Relaxed crystal structures

Zr2Zn2Al (Cmmm), relaxed in r2SCAN:
{"group": "Cmmm", "cell": {"a": 4.254, "b": 13.238, "c": 3.163}, "sites": [["Zr", "4i", 0, 0.1171, 0], ["Zn", "4j", 0, 0.3003, 0.5], ["Al", "2c", 0.5, 0, 0.5]]}

Zr6NiTe2 (P-62m), relaxed in r2SCAN:
{"group": "P-62m", "cell": {"a": 7.709, "c": 3.717}, "sites": [["Zr", "3f", 0.407, 0, 0], ["Zr", "3g", 0.7621, 0, 0.5], ["Ni", "1a", 0, 0, 0], ["Te", "2d", "1/3", "2/3", 0.5]]}

Zr3Ga5 (Cmcm), relaxed in r2SCAN:
{"group": "Cmcm", "cell": {"a": 8.86, "b": 7.103, "c": 9.018}, "sites": [["Zr", "4c", 0, 0.1409, 0.25], ["Zr", "8e", 0.2957, 0, 0], ["Ga", "4c", 0, 0.5215, 0.25], ["Ga", "8f", 0, 0.1822, 0.5511], ["Ga", "8g", 0.2078, 0.7887, 0.25]]}

Zr4Si3Sb5 (P-4m2), relaxed in r2SCAN:
{"group": "P-4m2", "cell": {"a": 3.84, "c": 17.342}, "sites": [["Zr", "2g", 0, 0.5, 0.1215], ["Zr", "2g", 0, 0.5, 0.6282], ["Si", "1a", 0, 0, 0], ["Si", "1b", 0.5, 0.5, 0], ["Si", "1c", 0.5, 0.5, 0.5], ["Sb", "1d", 0, 0, 0.5], ["Sb", "2g", 0, 0.5, 0.3019], ["Sb", "2g", 0, 0.5, 0.8108]]}

Zr2CuGe4 (Cmcm), relaxed in r2SCAN:
{"group": "Cmcm", "cell": {"a": 3.798, "b": 33.625, "c": 3.776}, "sites": [["Zr", "4c", 0, 0.0479, 0.25], ["Zr", "4c", 0, 0.322, 0.25], ["Cu", "4c", 0, 0.7499, 0.25], ["Ge", "4c", 0, 0.2035, 0.25], ["Ge", "4c", 0, 0.4737, 0.25], ["Ge", "4c", 0, 0.6133, 0.25], ["Ge", "4c", 0, 0.8864, 0.25]]}

Zr2Zn2Al (Fdd2), relaxed in r2SCAN:
{"group": "Fdd2", "cell": {"a": 9.435, "b": 13.951, "c": 5.462}, "sites": [["Zr", "16b", 0.1711, 0.052, 0], ["Zn", "16b", 0.1779, 0.1302, 0.4906], ["Al", "8a", 0, 0, 0.5719]]}
